Relaxed surfaces of LaAs3Li6 (R-3m)

Miller indices refer to the conventional cell with roughly a = 4.3 Å, c = 31.5 Å. A slab's termination, or an adsorbate's site, needn't be the most stable one. Unless it was free, the lattice is the bulk crystal's, which may come from another functional.

A (0001) slab (6 As, 2 La and 12 Li atoms), relaxed in r2SCAN with the first 8 atoms held:
20
Lattice="4.336 0 0 0 7.5102 0 0 0 26.2499" pbc="T T F"
Li 0 2.503 11.483
Li 2.168 6.258 11.483
Li 2.168 1.252 12.343
Li 0 5.007 12.343
As 0 0 13.109
As 2.168 3.755 13.109
La 0 2.503 14.956
La 2.168 6.258 14.956
Li 0 0.014 8.311
Li 0 2.725 8.76
Li 2.168 6.06 8.92
As 2.168 1.171 9.487
As 0 5.087 9.708
Li 2.168 3.735 10.285
Li 0 7.503 10.612
As 0 4.954 16.709
As 2.168 1.337 16.975
Li 2.168 3.935 17.339
Li 0 7.327 17.557
Li 0 2.5 18.066

A (10-14) slab (12 As, 4 La and 24 Li atoms), relaxed in r2SCAN:
40
Lattice="4.336 0 0 0 11.732 0 0 0 28.7927" pbc="T T F"
Li 0 8.161 8.165
Li 0 3.256 8.273
Li 2.168 4.828 8.593
As 2.168 9.572 8.981
As 0 5.788 9.372
La 0 11.611 9.373
As 2.168 2.231 9.491
Li 2.168 7.176 9.909
Li 0 3.427 10.6
Li 0 8.536 10.754
Li 2.168 4.87 11.172
Li 2.168 9.874 11.548
Li 0 6.182 11.951
As 0 11.143 12.338
La 2.168 1.615 12.679
As 2.168 7.451 12.705
As 0 3.788 13.101
Li 0 8.737 13.469
Li 2.168 5.022 13.855
Li 2.168 10.18 14.176
Li 0 6.36 14.617
Li 0 11.517 14.938
Li 2.168 7.802 15.324
As 2.168 1.019 15.691
La 0 3.193 16.114
As 0 9.089 16.088
As 2.168 5.397 16.455
Li 2.168 10.357 16.842
Li 0 6.666 17.245
Li 0 11.67 17.621
Li 2.168 8.003 18.039
Li 2.168 1.381 18.192
Li 0 9.363 18.883
As 0 2.577 19.301
La 2.168 4.928 19.419
As 2.168 10.752 19.421
As 0 6.968 19.811
Li 0 11.711 20.199
Li 2.168 1.551 20.52
Li 2.168 8.379 20.628

A (0001) slab (3 As, 1 La and 6 Li atoms), relaxed in r2SCAN with the first 4 atoms held:
10
Lattice="4.336 0 0 -2.168 3.7551 0 0 0 25.2415" pbc="T T F"
Li 0 0 10.474
Li 0 2.503 11.335
As 2.168 1.252 12.101
La 0 0 13.948
Li 0 0 7.818
As 0 2.503 8.801
Li 2.168 1.252 9.185
As 0 2.503 16.144
Li 2.168 1.252 16.258
Li 0 0 17.253

A (10-17) slab (24 As, 8 La and 48 Li atoms), relaxed in r2SCAN with the first 28 atoms held:
80
Lattice="8.672 0 0 -2.168 13.7601 0 0 0 27.2216" pbc="T T F"
As 0 13.344 11.61
As 4.336 13.344 11.61
Li 0 5.414 11.665
Li 4.336 5.414 11.665
Li 2.168 6.874 12.083
Li 6.504 6.874 12.083
Li 0 8.449 12.406
Li 4.336 8.449 12.406
As 2.168 9.88 12.847
As 6.504 9.88 12.847
Li 0 11.312 13.288
Li 4.336 11.312 13.288
Li 2.168 12.887 13.611
Li 6.504 12.887 13.611
Li 2.168 0.587 14.028
Li 6.504 0.587 14.028
As 0 6.417 14.083
As 4.336 6.417 14.083
La 2.168 4.196 14.294
La 6.504 4.196 14.294
As 0 1.975 14.505
As 4.336 1.975 14.505
Li 2.168 7.805 14.561
Li 6.504 7.805 14.561
Li 0 9.265 14.978
Li 4.336 9.265 14.978
Li 2.168 10.84 15.301
Li 6.504 10.84 15.301
Li 2.168 8.282 8.3
Li -0.193 9.587 8.266
Li 4.53 9.587 8.266
As 0 1.562 8.417
As 4.336 1.562 8.424
La 0.001 13.175 8.544
La 4.336 13.175 8.541
As 2.169 10.908 8.647
Li 6.506 2.713 8.738
Li 2.166 2.712 8.75
As 6.504 11.072 8.776
Li -0.015 4.326 9.368
Li 4.351 4.318 9.374
Li 6.503 6.313 9.464
Li 2.169 6.109 9.707
As 0.073 7.465 9.882
As 4.264 7.467 9.885
Li 6.505 8.916 10.232
Li 2.167 9.02 10.51
Li -0.053 10.547 10.674
Li 4.389 10.545 10.673
As 6.506 4.104 11.049
As 2.166 4.04 11.108
Li 2.168 11.939 11.098
Li 6.504 11.991 11.145
La -0.006 1.777 11.406
La 4.341 1.768 11.408
As -0.016 12.239 15.87
As 4.352 12.244 15.866
Li 4.336 0.062 16.111
Li 0 0.082 16.201
Li 2.203 1.622 16.628
Li 6.468 1.62 16.622
Li 0 3.029 16.735
As 2.179 8.771 16.984
As 6.495 8.816 17.025
Li 4.336 3.076 17.147
La 0 6.618 17.079
La 4.335 6.581 17.131
As 2.106 4.431 17.401
As 6.566 4.429 17.392
Li 0.038 10.065 17.385
Li 4.3 10.067 17.381
Li 6.502 11.749 17.55
Li 2.17 12.014 17.634
Li -0.066 13.478 18.378
Li 4.402 13.48 18.376
As 4.336 0.815 18.506
As 0 1.103 18.578
Li 0.001 3.671 18.96
Li 2.382 2.257 19.17
Li 6.292 2.256 19.167

A (1 0 -1 10) slab (15 As, 5 La and 30 Li atoms), relaxed in r2SCAN:
50
Lattice="4.336 0 0 0 16.4087 0 0 0 26.5516" pbc="T T F"
As 0 14.844 7.967
Li 2.168 3.32 8.092
Li 2.168 16.093 8.064
Li 0 1.518 8.474
As 0 4.549 8.524
Li 2.168 5.876 8.493
La 2.168 12.795 8.462
Li 2.168 9.345 8.875
Li 0 7.577 8.988
As 0 10.627 8.991
As 2.168 1.411 10.134
Li 2.168 4.271 10.505
Li 0 2.863 10.552
Li 0 5.854 10.744
As 2.168 7.439 10.713
La 0 15.623 10.836
Li 0 9 11.04
Li 2.168 10.631 11.097
Li 0 12.039 11.182
As 2.168 13.459 11.493
As 0 4.217 12.724
Li 2.168 5.666 12.859
Li 2.168 8.815 13.036
Li 0 7.226 13.139
La 2.168 2.086 13.276
As 0 10.291 13.276
Li 0 13.356 13.412
Li 2.168 11.766 13.516
Li 2.168 14.916 13.693
As 0 16.364 13.827
As 2.168 7.123 15.058
Li 0 8.542 15.37
Li 2.168 9.951 15.455
Li 0 11.581 15.512
La 0 4.959 15.715
As 2.168 13.142 15.839
Li 0 14.728 15.807
Li 0 1.31 15.999
Li 2.168 16.31 16.047
As 2.168 2.761 16.418
As 0 9.954 17.561
Li 0 13.004 17.564
Li 2.168 11.236 17.677
As 0 16.033 18.028
Li 0 2.654 18.078
La 2.168 7.786 18.09
Li 2.168 14.705 18.059
Li 2.168 0.852 18.46
Li 2.168 4.488 18.488
As 0 5.737 18.585
